Relaxed structures from a DFT study of the reaction HI* + Br* → HBr* + I* on Mo(110) precovered with 6.2 Br per nm²

They can include metastable forms and reference structures, such as a clean host or a free molecule. Learned potentials proposed many of the starting structures, and made any amorphous part.

A slab (Br7Mo64), relaxed in rev-vdW-DF2 with the first 32 atoms held:
71
Lattice="10.9074 0 0 -3.6358 10.2836 0 0 0 25" pbc="T T F"
Mo 0 0 6
Mo 2.727 0 6
Mo 5.454 0 6
Mo 8.181 0 6
Mo -0.909 2.571 6
Mo 1.818 2.571 6
Mo 4.545 2.571 6
Mo 7.272 2.571 6
Mo -1.818 5.142 6
Mo 0.909 5.142 6
Mo 3.636 5.142 6
Mo 6.363 5.142 6
Mo -2.727 7.713 6
Mo 0 7.713 6
Mo 2.727 7.713 6
Mo 5.454 7.713 6
Mo 0.909 1.285 8.226
Mo 3.636 1.285 8.226
Mo 6.363 1.285 8.226
Mo 9.089 1.285 8.226
Mo 0 3.856 8.226
Mo 2.727 3.856 8.226
Mo 5.454 3.856 8.226
Mo 8.181 3.856 8.226
Mo -0.909 6.427 8.226
Mo 1.818 6.427 8.226
Mo 4.545 6.427 8.226
Mo 7.272 6.427 8.226
Mo -1.818 8.998 8.226
Mo 0.909 8.998 8.226
Mo 3.636 8.998 8.226
Mo 6.363 8.998 8.226
Mo 9.972 2.561 10.443
Mo 2.728 7.744 10.443
Mo 5.454 7.734 10.413
Mo 7.259 10.281 10.414
Mo 8.182 0.016 10.455
Mo 1.808 2.572 10.479
Mo 4.51 2.584 10.493
Mo 7.272 2.561 10.457
Mo 0.904 5.146 10.46
Mo 6.369 5.136 10.474
Mo 9.087 5.143 10.483
Mo 3.632 5.153 10.47
Mo -2.691 7.688 10.497
Mo 0.002 7.72 10.498
Mo -0.889 10.274 10.484
Mo 1.829 10.275 10.452
Mo -0.012 3.88 12.534
Mo 1.789 6.404 12.516
Mo -1.925 9.062 12.549
Mo 3.757 1.218 12.607
Mo 9.208 1.231 12.61
Mo 0.886 1.331 12.644
Mo 6.335 1.353 12.628
Mo 5.486 3.823 12.574
Mo 4.513 6.418 12.637
Mo 7.173 6.492 12.557
Mo 3.7 8.921 12.594
Mo 6.34 9.008 12.597
Mo 8.169 3.864 12.709
Mo 0.922 9.027 12.775
Mo 2.676 3.879 12.894
Mo -0.888 6.394 12.904
Br 7.92 1.961 14.746
Br 0.851 5.16 14.745
Br 2.404 1.874 14.76
Br 4.464 4.843 14.775
Br 8.154 5.572 14.776
Br -0.797 8.42 14.774
Br 2.6 8.91 14.922
